Relaxed structures from a DFT study of CH2CCHCHCHCHCHCH adsorbed on Al-terminated θ-CuAl2(001)

They can include metastable forms and reference structures, such as a clean host or a free molecule. Learned potentials proposed many of the starting structures, and made any amorphous part.

A slab (Al64C8Cu24H8), relaxed in rev-vdW-DF2 with the first 48 atoms held:
104
Lattice="12.0884 0 0 0 12.0884 0 0 0 25" pbc="T T F"
Al 3.979 0.957 6
Al 10.023 0.957 6
Al 0.957 2.065 6
Al 7.001 2.065 6
Al 5.088 3.979 6
Al 11.132 3.979 6
Al 2.065 5.088 6
Al 8.11 5.088 6
Al 3.979 7.001 6
Al 10.023 7.001 6
Al 0.957 8.11 6
Al 7.001 8.11 6
Al 5.088 10.023 6
Al 11.132 10.023 6
Al 2.065 11.132 6
Al 8.11 11.132 6
Cu 0 0 7.218
Cu 6.044 0 7.218
Cu 3.022 3.022 7.218
Cu 9.066 3.022 7.218
Cu 0 6.044 7.218
Cu 6.044 6.044 7.218
Cu 3.022 9.066 7.218
Cu 9.066 9.066 7.218
Al 2.065 0.957 8.435
Al 8.11 0.957 8.435
Al 5.088 2.065 8.435
Al 11.132 2.065 8.435
Al 0.957 3.979 8.435
Al 7.001 3.979 8.435
Al 3.979 5.088 8.435
Al 10.023 5.088 8.435
Al 2.065 7.001 8.435
Al 8.11 7.001 8.435
Al 5.088 8.11 8.435
Al 11.132 8.11 8.435
Al 0.957 10.023 8.435
Al 7.001 10.023 8.435
Al 3.979 11.132 8.435
Al 10.023 11.132 8.435
Cu 0 0 9.653
Cu 6.044 0 9.653
Cu 3.022 3.022 9.653
Cu 9.066 3.022 9.653
Cu 0 6.044 9.653
Cu 6.044 6.044 9.653
Cu 3.022 9.066 9.653
Cu 9.066 9.066 9.653
Al 3.968 0.95 10.834
Al 0.955 2.078 10.803
Al 7.006 2.102 10.822
Al 5.103 3.992 10.8
Al 11.137 3.969 10.774
Al 3.941 6.971 10.834
Al 0.966 8.079 10.824
Al 7.012 8.11 10.785
Al 5.101 10.022 10.826
Al 11.158 9.982 10.799
Al 8.146 11.155 10.804
Al 10.034 0.979 10.856
Al 2.07 5.078 10.893
Al 8.114 5.102 10.94
Al 10.023 6.964 10.918
Al 2.057 11.121 10.857
Cu 6.044 0.03 12.132
Cu 3.045 3.025 12.099
Cu 0.024 6.006 12.073
Cu 6.033 6.071 12.093
Cu 9.111 9.034 12.121
Cu 3.023 9.056 12.147
Cu 0.003 12.072 12.129
Cu 9.066 3.065 12.175
Al 5.179 8.223 13.041
Al 8.16 0.914 13.105
Al 2.066 0.972 13.129
Al 5.224 2.216 13.057
Al 11.279 2.157 13.068
Al 0.781 9.854 13.058
Al 7.062 10.074 13.119
Al 10.02 11.131 13.114
Al 3.92 11.206 13.101
Al 4.102 5.016 13.197
Al 1.968 7.088 13.229
Al 10.342 4.846 13.316
Al 7.885 7.263 13.287
Al 1.081 4.013 13.36
Al 7.079 4.104 13.378
Al 11.048 7.938 13.393
C 2.895 5.866 14.547
C 8.433 6.035 14.806
C 1.876 4.882 15.092
C 7.451 5.088 15.224
C 9.803 5.846 15.166
C 10.769 7.01 15.238
H 6.42 5.462 15.3
H 3.427 6.473 15.307
C 0.568 5.349 15.54
C 0.088 6.639 15.486
H 0.815 7.464 15.529
H 2.277 4.027 15.664
H 11.949 4.552 15.805
H 10.398 7.819 15.895
H 7.721 4.394 16.034
H 9.948 5.085 15.958

A slab (Al64C8Cu24H8), relaxed in rev-vdW-DF2 with the first 48 atoms held:
104
Lattice="12.0884 0 0 0 12.0884 0 0 0 25" pbc="T T F"
Al 3.979 0.957 6
Al 10.023 0.957 6
Al 0.957 2.065 6
Al 7.001 2.065 6
Al 5.088 3.979 6
Al 11.132 3.979 6
Al 2.065 5.088 6
Al 8.11 5.088 6
Al 3.979 7.001 6
Al 10.023 7.001 6
Al 0.957 8.11 6
Al 7.001 8.11 6
Al 5.088 10.023 6
Al 11.132 10.023 6
Al 2.065 11.132 6
Al 8.11 11.132 6
Cu 0 0 7.218
Cu 6.044 0 7.218
Cu 3.022 3.022 7.218
Cu 9.066 3.022 7.218
Cu 0 6.044 7.218
Cu 6.044 6.044 7.218
Cu 3.022 9.066 7.218
Cu 9.066 9.066 7.218
Al 2.065 0.957 8.435
Al 8.11 0.957 8.435
Al 5.088 2.065 8.435
Al 11.132 2.065 8.435
Al 0.957 3.979 8.435
Al 7.001 3.979 8.435
Al 3.979 5.088 8.435
Al 10.023 5.088 8.435
Al 2.065 7.001 8.435
Al 8.11 7.001 8.435
Al 5.088 8.11 8.435
Al 11.132 8.11 8.435
Al 0.957 10.023 8.435
Al 7.001 10.023 8.435
Al 3.979 11.132 8.435
Al 10.023 11.132 8.435
Cu 0 0 9.653
Cu 6.044 0 9.653
Cu 3.022 3.022 9.653
Cu 9.066 3.022 9.653
Cu 0 6.044 9.653
Cu 6.044 6.044 9.653
Cu 3.022 9.066 9.653
Cu 9.066 9.066 9.653
Al 3.981 0.945 10.8
Al 6.983 2.051 10.792
Al 5.103 3.946 10.808
Al 11.147 3.962 10.803
Al 2.085 5.099 10.828
Al 8.137 5.076 10.836
Al 3.99 7 10.8
Al 10.017 6.999 10.822
Al 6.97 8.114 10.837
Al 0.923 8.151 10.811
Al 11.104 10.048 10.813
Al 2.093 11.152 10.801
Al 10.049 0.946 10.931
Al 0.947 2.071 10.852
Al 5.065 10.016 10.865
Al 8.14 11.147 10.877
Cu 0.029 0.016 12.086
Cu 3.021 3.023 12.12
Cu 9.074 2.988 12.13
Cu 6.084 5.998 12.124
Cu 0.018 6.074 12.118
Cu 3.013 9.076 12.105
Cu 6.049 12.042 12.121
Cu 9.023 9.079 12.169
Al 6.84 9.871 13.039
Al 2.188 0.857 13.059
Al 8.088 0.954 13.13
Al 6.909 3.827 13.074
Al 0.882 3.935 13.069
Al 3.974 5.073 13.099
Al 8.242 6.858 13.061
Al 2.103 6.973 13.079
Al 11.158 8.158 13.107
Al 0.946 10.043 13.099
Al 5.022 1.961 13.185
Al 10.1 5.02 13.158
Al 11.122 2.066 13.295
Al 4.841 7.775 13.282
Al 10.223 10.953 13.296
Al 4.014 11.094 13.329
C 5.692 9.066 14.519
C 9.734 0.166 14.777
C 10.795 1.118 15.09
C 4.676 10.01 15.118
H 11.785 0.662 15.238
H 7.578 10.575 15.172
C 8.444 0.442 15.325
H 6.376 8.626 15.273
H 3.701 9.568 15.377
C 7.371 11.615 15.441
H 8.324 1.39 15.877
H 10.559 1.824 15.902
C 4.948 11.186 15.869
C 6.116 11.948 15.957
H 6.023 0.851 16.416
H 4.072 11.613 16.373

A slab (Al64C8Cu24H8), relaxed in rev-vdW-DF2 with the first 48 atoms held:
104
Lattice="12.0884 0 0 0 12.0884 0 0 0 25" pbc="T T F"
Al 3.979 0.957 6
Al 10.023 0.957 6
Al 0.957 2.065 6
Al 7.001 2.065 6
Al 5.088 3.979 6
Al 11.132 3.979 6
Al 2.065 5.088 6
Al 8.11 5.088 6
Al 3.979 7.001 6
Al 10.023 7.001 6
Al 0.957 8.11 6
Al 7.001 8.11 6
Al 5.088 10.023 6
Al 11.132 10.023 6
Al 2.065 11.132 6
Al 8.11 11.132 6
Cu 0 0 7.218
Cu 6.044 0 7.218
Cu 3.022 3.022 7.218
Cu 9.066 3.022 7.218
Cu 0 6.044 7.218
Cu 6.044 6.044 7.218
Cu 3.022 9.066 7.218
Cu 9.066 9.066 7.218
Al 2.065 0.957 8.435
Al 8.11 0.957 8.435
Al 5.088 2.065 8.435
Al 11.132 2.065 8.435
Al 0.957 3.979 8.435
Al 7.001 3.979 8.435
Al 3.979 5.088 8.435
Al 10.023 5.088 8.435
Al 2.065 7.001 8.435
Al 8.11 7.001 8.435
Al 5.088 8.11 8.435
Al 11.132 8.11 8.435
Al 0.957 10.023 8.435
Al 7.001 10.023 8.435
Al 3.979 11.132 8.435
Al 10.023 11.132 8.435
Cu 0 0 9.653
Cu 6.044 0 9.653
Cu 3.022 3.022 9.653
Cu 9.066 3.022 9.653
Cu 0 6.044 9.653
Cu 6.044 6.044 9.653
Cu 3.022 9.066 9.653
Cu 9.066 9.066 9.653
Al 10.006 0.943 10.803
Al 1.007 2.035 10.848
Al 11.172 3.923 10.818
Al 2.085 5.064 10.81
Al 8.124 5.104 10.761
Al 3.961 6.967 10.821
Al 10.012 6.995 10.803
Al 0.936 8.089 10.827
Al 6.966 8.152 10.8
Al 5.077 10.047 10.801
Al 2.076 11.144 10.835
Al 8.094 11.162 10.798
Al 3.975 0.967 10.885
Al 6.989 2.089 10.902
Al 5.087 4.001 10.935
Al 11.108 10.018 10.854
Cu 6.006 0.072 12.104
Cu 9.076 2.971 12.133
Cu 12.08 6 12.114
Cu 6.027 6.083 12.088
Cu 2.981 9.022 12.101
Cu 9.024 9.091 12.131
Cu 12.076 12.051 12.14
Cu 3.113 2.995 12.185
Al 11.205 2.09 13.101
Al 1.007 3.959 13.144
Al 7.143 4.101 13.104
Al 9.986 5.101 13.07
Al 2.145 6.845 13.062
Al 8.127 6.976 13.069
Al 11.071 8.049 13.145
Al 5.152 8.205 13.069
Al 0.832 9.877 13.052
Al 9.813 11.314 13.051
Al 1.957 1.003 13.242
Al 6.976 10.134 13.169
Al 4.031 10.955 13.165
Al 7.931 1.063 13.445
Al 4.032 5.04 13.424
Al 4.987 1.943 13.566
C 3.126 0.015 14.519
C 6.12 3.671 14.76
C 4.266 0.837 15.135
C 5.066 4.678 15.125
H 2.541 11.503 15.246
C 7.285 1.448 15.384
H 5.504 5.66 15.379
C 6.403 2.631 15.605
C 5.305 12.05 15.783
C 6.638 0.206 15.879
H 3.876 1.586 15.855
H 8.258 1.607 15.889
H 4.447 4.344 15.978
H 4.94 11.091 16.182
H 7.279 11.533 16.338
H 5.874 2.616 16.574

A slab (Al64C8Cu24H8), relaxed in rev-vdW-DF2 with the first 48 atoms held:
104
Lattice="12.0884 0 0 0 12.0884 0 0 0 25" pbc="T T F"
Al 3.979 0.957 6
Al 10.023 0.957 6
Al 0.957 2.065 6
Al 7.001 2.065 6
Al 5.088 3.979 6
Al 11.132 3.979 6
Al 2.065 5.088 6
Al 8.11 5.088 6
Al 3.979 7.001 6
Al 10.023 7.001 6
Al 0.957 8.11 6
Al 7.001 8.11 6
Al 5.088 10.023 6
Al 11.132 10.023 6
Al 2.065 11.132 6
Al 8.11 11.132 6
Cu 0 0 7.218
Cu 6.044 0 7.218
Cu 3.022 3.022 7.218
Cu 9.066 3.022 7.218
Cu 0 6.044 7.218
Cu 6.044 6.044 7.218
Cu 3.022 9.066 7.218
Cu 9.066 9.066 7.218
Al 2.065 0.957 8.435
Al 8.11 0.957 8.435
Al 5.088 2.065 8.435
Al 11.132 2.065 8.435
Al 0.957 3.979 8.435
Al 7.001 3.979 8.435
Al 3.979 5.088 8.435
Al 10.023 5.088 8.435
Al 2.065 7.001 8.435
Al 8.11 7.001 8.435
Al 5.088 8.11 8.435
Al 11.132 8.11 8.435
Al 0.957 10.023 8.435
Al 7.001 10.023 8.435
Al 3.979 11.132 8.435
Al 10.023 11.132 8.435
Cu 0 0 9.653
Cu 6.044 0 9.653
Cu 3.022 3.022 9.653
Cu 9.066 3.022 9.653
Cu 0 6.044 9.653
Cu 6.044 6.044 9.653
Cu 3.022 9.066 9.653
Cu 9.066 9.066 9.653
Al 3.991 0.953 10.804
Al 6.986 2.05 10.777
Al 5.104 3.953 10.803
Al 11.151 3.955 10.805
Al 2.075 5.081 10.837
Al 8.142 5.085 10.823
Al 3.976 6.981 10.783
Al 10.018 7.01 10.827
Al 0.918 8.148 10.804
Al 11.095 10.049 10.808
Al 2.107 11.155 10.781
Al 10.001 0.909 10.926
Al 0.959 2.068 10.855
Al 6.989 8.134 10.863
Al 5.085 10.012 10.907
Al 8.073 11.1 10.969
Cu 0.038 0.013 12.065
Cu 3.043 3.024 12.137
Cu 9.081 2.976 12.129
Cu 6.091 6.018 12.112
Cu 0.022 6.061 12.127
Cu 3.012 9.058 12.075
Cu 6.012 12.028 12.118
Cu 9.009 9.1 12.211
Al 2.205 0.846 13.057
Al 0.87 3.903 13.076
Al 6.91 3.874 13.064
Al 10.079 5.03 13.145
Al 3.985 5.104 13.099
Al 8.232 6.881 13.074
Al 2.12 6.971 13.078
Al 11.18 8.152 13.099
Al 0.991 10.046 13.091
Al 7.864 1.147 13.249
Al 5.038 1.951 13.215
Al 4.969 7.915 13.169
Al 11.121 2.032 13.283
Al 10.357 10.864 13.343
Al 3.996 11.03 13.37
Al 7.096 10.183 13.593
C 5.682 9.072 14.558
C 9.899 0.134 14.775
C 8.535 0.385 15.106
C 4.652 10.068 15.09
H 11.934 0.715 15.194
C 10.895 1.072 15.157
C 7.558 11.334 15.259
H 6.224 8.536 15.365
H 3.735 9.608 15.5
H 8.383 1.214 15.829
H 8.011 10.535 15.886
C 5.072 11.226 15.873
C 6.296 11.821 15.888
H 10.648 1.792 15.95
H 6.377 0.676 16.447
H 4.276 11.724 16.439
